Relaxed surfaces of HfBaRb2O4 (P2/c)

Miller indices refer to the conventional cell with roughly a = 6.7 Å, b = 7.5 Å, c = 6.0 Å, beta = 107.6°. A slab's termination, or an adsorbate's site, needn't be the most stable one. Unless it was free, the lattice is the bulk crystal's, which may come from another functional.

A (10-1) slab (4 Ba, 4 Hf, 16 O and 8 Rb atoms), relaxed in r2SCAN+rVV10:
32
Lattice="7.3953 0 0 0 7.5492 0 0 0 24.4909" pbc="T T F"
Rb 6.379 4.579 7.905
O 0.502 2.142 8.071
Rb 2.488 4.657 8.215
Ba 2.713 0.867 8.254
O 5.012 6.972 8.322
O 4.939 2.258 8.584
Hf 6.433 0.878 8.682
O 0.603 6.791 8.846
O 6.593 0.76 10.663
O 2.321 0.609 10.839
O 2.301 5.284 10.868
Hf 0.855 6.709 10.923
Ba 4.549 6.67 10.891
Rb 0.798 3.022 10.959
Rb 4.629 3.075 11.058
O 6.658 5.265 11.416
O 0.738 6.764 13.075
Rb 2.766 1.405 13.432
Rb 6.597 1.458 13.532
Hf 6.541 5.32 13.568
Ba 2.847 5.359 13.6
O 5.094 6.745 13.623
O 5.074 3.87 13.652
O 0.802 3.72 13.828
O 6.793 5.238 15.645
Hf 0.962 3.601 15.809
O 2.457 2.222 15.907
Ba 4.682 3.613 16.237
O 2.383 5.057 16.169
Rb 4.908 7.372 16.276
O 6.893 2.337 16.42
Rb 1.016 7.45 16.586

A (121) slab (8 Ba, 8 Hf, 32 O and 16 Rb atoms), relaxed in r2SCAN+rVV10 with the first 32 atoms held:
64
Lattice="10.4108 0 0 -1.0227 10.5184 0 0 0 25.0736" pbc="T T F"
O 3.747 7.81 10.579
O 0.955 5.26 10.85
Rb 4.032 5.112 11.148
O 7.117 0.568 11.234
O 9.019 2.928 11.151
Hf 9.237 5.134 11.17
O 9.011 7.172 11.211
Ba 1.174 7.823 11.231
Rb 6.379 7.756 11.163
Ba 3.521 10.435 11.213
Rb 1.685 2.628 11.296
Hf 6.89 2.606 11.274
O 7.109 4.812 11.293
Rb 8.726 10.502 11.281
O 4.762 2.48 11.594
O 0.947 10.448 11.865
O 9.464 5.151 13.209
O 6.671 2.601 13.479
O 4.324 0.269 13.78
Hf 4.543 2.474 13.8
Rb 9.749 2.453 13.778
O 4.317 4.512 13.84
Rb 1.685 5.097 13.793
Ba 9.237 7.776 13.843
O 2.415 2.152 13.923
Ba 6.89 5.163 13.86
Rb 4.032 7.843 13.91
O 1.4 8.427 13.863
Hf 1.174 10.465 13.903
Rb 6.379 10.487 13.925
O -0.955 10.339 14.224
O 6.664 7.789 14.494
Rb 0.747 10.172 7.822
O 5.542 7.803 8.335
Rb 8.769 7.774 8.341
Rb 3.983 2.769 8.391
O 1.342 3.388 8.415
O 9.468 0.027 8.538
Ba 9.338 2.557 8.525
Rb 6.504 5.212 8.488
O 3.307 9.727 8.516
O 3.275 5.596 8.596
O 1.316 7.392 8.556
Ba 5.941 10.451 8.556
Hf 3.587 7.72 8.669
Hf 1.199 5.311 8.866
O 9.506 5.185 8.978
O 6.68 2.56 9.235
O 4.754 2.52 15.838
O 0.904 10.414 16.095
Hf 9.212 10.288 16.207
Hf 6.824 7.878 16.405
Ba 2.095 2.524 16.549
O 1.965 5.054 16.535
Ba 4.47 5.147 16.517
O 9.095 8.207 16.517
O 7.136 10.002 16.478
O 7.103 5.872 16.558
Rb 3.907 10.387 16.586
O 10.091 1.693 16.659
Rb 7.45 2.311 16.683
Rb 1.641 7.825 16.732
O 4.869 7.796 16.738
Rb 9.664 5.427 17.251

A (011) slab (6 Ba, 6 Hf, 24 O and 12 Rb atoms), relaxed in r2SCAN+rVV10 with the first 16 atoms held:
48
Lattice="6.8314 0 0 1.8808 9.3367 0 0 0 28.5796" pbc="T T F"
O 7.969 6.425 12.464
Ba 7.302 8.934 12.604
Rb 2.945 4.338 12.66
O 4.453 2.066 13.162
Hf 6.361 5.662 13.681
O 5.394 7.47 13.73
Rb 2.005 1.117 13.776
O 7.029 3.556 13.851
O 4.753 4.68 14.728
Rb 2.945 7.119 14.804
O 6.388 0.766 14.85
Hf 5.421 2.574 14.898
O 7.328 6.17 15.417
Rb 2.005 3.899 15.919
Ba 6.361 8.639 15.975
O 3.812 1.812 16.115
Rb 5.129 7.993 7.844
Ba 7.207 3.122 8.071
O 1.244 0.564 8.225
O 6.316 5.525 8.639
O 5.59 1.598 9.141
Rb 3.787 4.892 9.073
O 2.166 7.108 9.401
Hf 8.546 9.167 9.415
Rb 3.087 1.364 10.162
O 1.42 4.191 10.18
O 6.693 8.185 10.154
Hf 7.328 6.081 10.271
O 0.615 0.362 11.12
Rb 4.04 7.406 11.396
Ba 6.333 2.858 11.483
O 5.732 5.309 11.579
O 6.05 2.927 17.001
Ba 5.449 5.379 17.096
Rb 0.911 0.831 17.184
O 4.335 7.874 17.46
Hf 4.454 2.155 18.308
O 5.089 0.051 18.426
O 3.531 4.046 18.4
Rb 1.863 6.873 18.418
O 2.784 1.128 19.178
Hf 5.117 8.406 19.165
O 6.192 6.638 19.438
Rb 1.163 3.344 19.506
O 5.466 2.711 19.941
O 3.706 7.672 20.354
Ba 4.575 5.114 20.508
Rb 6.653 0.244 20.736

A (010) slab (4 Ba, 4 Hf, 16 O and 8 Rb atoms), relaxed in r2SCAN+rVV10:
32
Lattice="6.0017 0 0 -2.1408 6.4872 0 0 0 28.8662" pbc="T T F"
Ba 1.5 0 8.022
Rb 3.431 3.244 8.065
O 5.275 1.26 8.489
O 1.587 5.227 8.489
Hf 4.501 0 9.833
O 2.6 1.083 9.949
Rb 0.43 3.244 9.927
O -1.74 5.405 9.949
O 5.652 1.054 11.471
Rb 3.431 3.244 11.524
O 1.21 5.433 11.471
Hf 1.5 0 11.601
O 2.219 1.262 13.031
O -1.359 5.226 13.031
Rb 0.43 3.244 13.423
Ba 4.501 0 13.509
Ba 1.5 0 15.357
Rb 3.431 3.244 15.444
O 5.22 1.262 15.836
O 1.642 5.226 15.836
Hf 4.501 0 17.265
Rb 0.43 3.244 17.342
O 2.651 1.054 17.395
O -1.791 5.433 17.395
O 5.601 1.083 18.917
Rb 3.431 3.244 18.94
O 1.261 5.405 18.917
Hf 1.5 0 19.034
O 2.274 1.26 20.377
O -1.414 5.227 20.377
Ba 4.501 0 20.844
Rb 0.43 3.244 20.801

A (10-1) slab (6 Ba, 6 Hf, 24 O and 12 Rb atoms), relaxed in r2SCAN+rVV10 with the first 18 atoms held:
48
Lattice="7.3953 0 0 0 7.5492 0 0 0 29.6483" pbc="T T F"
O 6.683 5.271 11.383
O 0.713 6.758 13.107
Rb 2.691 1.473 13.535
Rb 6.574 1.473 13.535
O 5.082 3.809 13.503
Ba 2.785 5.247 13.535
Hf 6.544 5.247 13.535
O 5.082 6.686 13.567
O 0.713 3.737 13.962
O 6.683 5.223 15.686
O 2.313 2.274 16.082
Hf 0.852 3.712 16.114
Ba 4.61 3.712 16.114
O 2.313 5.151 16.145
Rb 0.821 7.487 16.114
Rb 4.705 7.487 16.114
O 6.683 2.202 16.541
O 0.713 3.688 18.265
Rb 6.406 4.584 7.922
O 0.527 2.143 8.08
Rb 2.515 4.69 8.211
Ba 2.732 0.87 8.266
O 5.029 6.969 8.321
O 4.96 2.254 8.545
Hf 6.449 0.874 8.673
O 0.629 6.81 8.854
O 6.598 0.766 10.658
O 2.323 0.637 10.895
Rb 0.776 3.025 10.941
O 2.295 5.296 10.867
Hf 0.852 6.731 10.933
Ba 4.555 6.687 10.928
Rb 4.563 3.057 10.991
Hf 6.543 2.229 18.715
Ba 2.84 2.273 18.72
Rb 2.832 5.903 18.657
Rb 6.62 5.934 18.707
O 5.072 0.773 18.753
O 5.101 3.663 18.781
O 0.798 0.645 18.99
O 6.767 2.15 20.794
Hf 0.947 0.536 20.975
O 2.435 6.706 21.103
O 2.366 1.991 21.327
Ba 4.663 0.54 21.382
Rb 4.881 4.27 21.437
O 6.868 6.817 21.569
Rb 0.989 4.376 21.726
